Relaxed point defects in Sb2OSe2 (C2/m)

Each is one defect in a periodic cell, named by the atoms that it adds and removes. Nearby atoms may have rearranged, and its site needn't be the most stable one. Unless it was free, the lattice is the bulk crystal's, which may come from another functional.

One Se vacancy (O10Sb20Se19, charge +2), loosely relaxed in r2SCAN+rVV10:
49
Lattice="2.3154 0 -10.2702 -11.3744 0 0.1643 -5.6872 10.2664 0.0822" pbc="T T T"
O -0.567 2.096 -9.546
O -6.165 4.023 -9.499
O -6.267 8.177 -9.459
O -11.852 6.252 -9.433
O -6.698 0 -9.347
Sb -0.284 0.005 -8.927
Sb -5.903 6.141 -8.877
Sb -5.97 2.016 -8.828
Sb -11.588 4.129 -8.801
Sb -11.65 8.254 -8.752
Se -2.753 4.18 -8.246
Se -8.436 6.063 -8.151
Se -2.833 8.117 -8.239
Se -8.517 10.265 -8.215
Se -8.518 2.142 -8.144
Sb -2.93 2.03 -6.303
Sb -2.976 6.136 -6.344
Sb -8.652 4.089 -6.229
Sb -8.608 8.208 -6.235
Sb -14.293 10.244 -6.143
Se -0.356 2.045 -6.016
Se -6.037 4.04 -5.853
Se -6.037 8.22 -5.924
Se -11.729 10.248 -5.896
Se -11.736 6.214 -5.8
Se -2.979 0.006 -4.221
Se -8.652 1.987 -4.052
Se -2.962 4.072 -4.147
Se -8.643 6.204 -4.052
Sb -0.416 0.024 -4
Se -14.331 8.274 -3.982
Sb -6.106 2.224 -3.921
Sb -11.779 8.079 -3.896
Sb -6.093 6.289 -3.691
Sb -11.783 4.019 -3.602
Se -6.187 4.132 -1.856
Se -11.868 6.128 -1.779
Se -6.238 8.276 -1.796
Se -11.937 2.018 -1.714
Sb -3.14 2.068 -1.279
Sb -8.73 4.07 -1.228
Sb -14.404 6.2 -1.161
Sb -8.821 8.199 -1.194
Sb -14.894 10.265 -0.966
O -2.9 0 -0.65
O -2.811 4.151 -0.685
O -8.39 1.882 -0.609
O -8.486 6.114 -0.6
O -14.045 8.396 -0.535

One Se vacancy (O10Sb20Se19), loosely relaxed in r2SCAN+rVV10:
49
Lattice="2.3154 0 -10.2702 -11.3744 0 0.1643 -5.6872 10.2664 0.0822" pbc="T T T"
O -0.544 2.058 -9.539
O -6.236 4.113 -9.453
O -6.254 8.205 -9.463
O -6.302 0.009 -9.405
O -11.905 6.157 -9.356
Sb -5.966 2.07 -8.81
Sb -5.923 6.172 -8.843
Sb -5.929 10.261 -8.824
Sb -11.604 4.09 -8.747
Sb -11.661 8.206 -8.716
Se -2.803 4.095 -8.315
Se -8.495 2.06 -8.16
Se -8.493 6.15 -8.224
Se -2.809 8.212 -8.231
Se -8.498 10.265 -8.204
Sb -2.973 6.129 -6.425
Sb -3.008 2.018 -6.307
Sb -8.645 4.106 -6.338
Sb -8.685 8.22 -6.216
Sb -8.325 0.002 -6.016
Se -0.425 2.043 -6.039
Se -6.103 8.227 -5.959
Se -6.1 4.102 -5.915
Se -11.802 6.136 -5.852
Se -3.019 0.001 -4.208
Se -3.024 4.083 -4.199
Se -8.775 2.059 -4.052
Se -8.707 6.19 -4.109
Se -14.472 8.209 -3.996
Sb -0.421 0.011 -3.948
Sb -6.142 6.207 -3.854
Sb -6.25 2.052 -3.774
Sb -11.831 4.089 -3.792
Sb -11.945 8.242 -3.68
Se -6.196 4.072 -1.884
Se -6.22 8.23 -1.864
Se -11.9 2.046 -1.782
Se -11.898 6.222 -1.806
Se -11.977 10.257 -1.735
Sb -3.062 2.049 -1.282
Sb -8.761 4.108 -1.192
Sb -8.761 8.221 -1.208
Sb -8.838 0.003 -1.141
Sb -14.453 6.16 -1.089
O -2.71 4.114 -0.656
O -8.451 2.052 -0.552
O -8.411 6.153 -0.586
O -8.462 10.264 -0.57
O -14.176 8.215 -0.456

One Se vacancy (O10Sb20Se19, charge +1, atomic moments summing to 0.5 μB), loosely relaxed in r2SCAN+rVV10:
49
Lattice="2.3154 0 -10.2702 -11.3744 0 0.1643 -5.6872 10.2664 0.0822" pbc="T T T"
O -0.552 2.06 -9.545
O -6.322 4.102 -9.457
O -6.252 8.202 -9.47
O -6.278 0.005 -9.425
O -11.975 6.166 -9.356
Sb -0.254 4.093 -8.911
Sb -5.965 2.072 -8.842
Sb -5.954 6.168 -8.845
Sb -5.922 10.261 -8.843
Sb -11.642 8.201 -8.748
Se -2.824 4.094 -8.309
Se -8.51 6.16 -8.208
Se -2.803 8.284 -8.196
Se -8.48 10.259 -8.197
Se -8.5 1.987 -8.117
Sb -2.965 6.128 -6.38
Sb -2.991 2.021 -6.322
Sb -8.649 4.117 -6.283
Sb -8.67 8.225 -6.227
Sb -8.02 0.004 -6.142
Se -0.406 2.055 -6.028
Se -6.092 4.108 -5.912
Se -6.085 8.212 -5.944
Se -11.786 6.14 -5.842
Se -3.014 0.002 -4.194
Se -3.022 4.094 -4.21
Se -8.713 1.979 -4.144
Se -8.698 6.172 -4.115
Se -14.406 8.288 -4.087
Sb -0.44 0.012 -3.859
Sb -6.125 6.243 -3.906
Sb -11.823 4.052 -3.841
Sb -6.185 2.142 -3.672
Sb -11.884 8.163 -3.581
Se -6.248 4.055 -1.857
Se -11.92 2.048 -1.765
Se -11.946 6.23 -1.781
Se -6.237 8.22 -1.848
Se -11.976 10.264 -1.714
Sb -3.086 2.052 -1.283
Sb -3.142 6.154 -1.254
Sb -8.846 -0.001 -1.159
Sb -8.827 4.111 -1.194
Sb -8.783 8.217 -1.209
O -2.739 4.127 -0.66
O -8.503 2.054 -0.572
O -8.451 6.138 -0.591
O -8.489 10.263 -0.579
O -14.202 8.21 -0.476

One Se vacancy (O10Sb20Se19, charge +2), loosely relaxed in HSE06:
49
Lattice="2.3154 0 -10.2702 -11.3744 0 0.1643 -5.6872 10.2664 0.0822" pbc="T T T"
O -0.559 2.101 -9.552
O -6.147 4.015 -9.513
O -6.25 8.172 -9.469
O -11.835 6.258 -9.445
O -6.678 0 -9.328
Sb -0.304 0.004 -8.928
Sb -5.903 6.144 -8.89
Sb -5.965 2.021 -8.836
Sb -11.592 4.126 -8.811
Sb -11.647 8.244 -8.757
Se -2.713 4.178 -8.211
Se -2.801 8.113 -8.211
Se -8.492 10.26 -8.172
Se -8.474 2.137 -8.113
Se -8.386 6.063 -8.111
Sb -2.944 6.125 -6.368
Sb -2.918 2.008 -6.279
Sb -8.63 4.077 -6.254
Sb -8.585 8.188 -6.218
Sb -14.267 10.22 -6.101
Se -0.373 2.007 -6
Se -6.042 8.245 -5.902
Se -11.728 10.232 -5.871
Se -6.05 4.035 -5.848
Se -11.745 6.211 -5.798
Se -2.953 0.01 -4.245
Se -2.966 4.057 -4.166
Se -8.656 1.99 -4.083
Se -8.638 6.224 -4.071
Sb -0.411 0.042 -4.042
Sb -11.805 8.087 -3.952
Se -14.325 8.297 -3.998
Sb -6.143 2.266 -3.924
Sb -6.119 6.321 -3.683
Sb -11.823 4.033 -3.572
Se -6.22 4.145 -1.895
Se -11.9 6.119 -1.813
Se -6.28 8.263 -1.828
Se -11.978 2.038 -1.744
Sb -3.136 2.065 -1.268
Sb -8.726 4.083 -1.22
Sb -14.398 6.182 -1.153
Sb -8.814 8.203 -1.186
Sb -14.901 10.264 -0.923
O -2.838 4.157 -0.676
O -2.903 0.001 -0.642
O -8.388 1.857 -0.599
O -8.514 6.107 -0.594
O -14.049 8.417 -0.522

One Se vacancy (O10Sb20Se19, charge +1, atomic moments summing to 0.5 μB), relaxed in HSE06:
49
Lattice="2.3154 0 -10.2702 -11.3744 0 0.1643 -5.6872 10.2664 0.0822" pbc="T T T"
O -6.224 0.002 -9.498
O -0.561 2.068 -9.529
O -6.214 4.111 -9.454
O -11.891 6.169 -9.374
O -6.272 8.205 -9.45
Sb -0.29 0 -8.917
Sb -5.922 2.04 -8.869
Sb -5.905 6.167 -8.862
Sb -11.597 4.106 -8.776
Sb -11.6 8.236 -8.787
Se -2.802 0.004 -8.255
Se -2.766 8.197 -8.266
Se -8.456 2.045 -8.175
Se -2.716 4.156 -8.196
Se -8.399 6.09 -8.106
Sb -2.916 2.002 -6.292
Sb -8.645 4.052 -6.253
Sb -2.968 6.145 -6.338
Sb -8.593 8.203 -6.22
Sb -14.304 10.226 -6.22
Se -0.372 2.018 -5.985
Se -6.055 8.247 -5.897
Se -6.073 3.999 -5.832
Se -11.763 6.252 -5.771
Se -11.776 10.243 -5.824
Se -2.992 4.104 -4.212
Se -8.737 2.046 -4.124
Se -8.677 6.173 -4.129
Se -8.662 10.265 -4.146
Se -14.422 8.227 -4.042
Sb -0.422 0.034 -3.938
Sb -6.222 2.227 -3.885
Sb -11.893 8.087 -3.875
Sb -6.153 6.305 -3.663
Sb -11.845 4.018 -3.569
Se -6.281 4.179 -1.884
Se -11.961 6.091 -1.801
Se -6.289 8.262 -1.824
Se -11.985 2.032 -1.743
Sb -8.634 0.004 -1.245
Sb -3.143 2.061 -1.245
Sb -8.79 4.111 -1.172
Sb -8.828 8.21 -1.169
Sb -14.462 6.165 -1.09
O -2.874 0.001 -0.638
O -8.44 2.067 -0.588
O -2.812 4.106 -0.646
O -8.49 6.162 -0.57
O -14.089 8.207 -0.51

One Se vacancy (O10Sb20Se19), relaxed in HSE06:
49
Lattice="2.3154 0 -10.2702 -11.3744 0 0.1643 -5.6872 10.2664 0.0822" pbc="T T T"
O -0.472 2.036 -9.529
O -6.124 4.047 -9.54
O -6.354 8.166 -9.466
O -11.786 10.215 -9.464
O -12.014 6.093 -9.33
Sb -5.811 1.983 -8.951
Sb -5.956 6.11 -8.913
Sb -5.991 10.22 -8.853
Sb -11.701 8.179 -8.758
Sb -11.587 4.085 -8.74
Se -8.386 2.015 -8.308
Se -2.758 4.079 -8.253
Se -2.789 0.097 -8.246
Se -8.456 6.016 -8.208
Se -2.787 8.216 -8.176
Sb -8.564 4.002 -6.554
Sb -2.901 2.075 -6.486
Sb -2.882 6.162 -6.204
Sb -14.29 10.249 -6.105
Se -6.061 0.05 -5.978
Se -6.031 4.09 -5.973
Se -0.367 2.136 -5.934
Sb -8.624 8.206 -5.917
Se -6.094 8.214 -5.922
Se -11.719 6.135 -5.808
Sb -6.067 2.146 -4.21
Se -2.963 4.186 -4.164
Se -8.582 1.961 -4.083
Se -8.661 6.201 -4.095
Se -14.443 8.263 -4.063
Se -8.681 10.196 -4.088
Sb -11.801 4.178 -3.964
Sb -6.127 6.273 -3.682
Sb -6.129 10.256 -3.66
Sb -12.231 8.785 -2.834
Se -6.216 4.187 -1.956
Se -11.966 1.953 -1.771
Se -6.305 8.229 -1.79
Se -12.055 6.486 -1.696
Sb -8.688 4.013 -1.254
Sb -3.073 2.041 -1.241
Sb -3.178 6.096 -1.218
Sb -8.872 8.167 -1.192
Sb -14.433 10.133 -1.193
O -8.257 1.977 -0.675
O -2.665 4.087 -0.638
O -8.529 6.134 -0.622
O -8.608 10.23 -0.561
O -14.519 8.138 -0.423
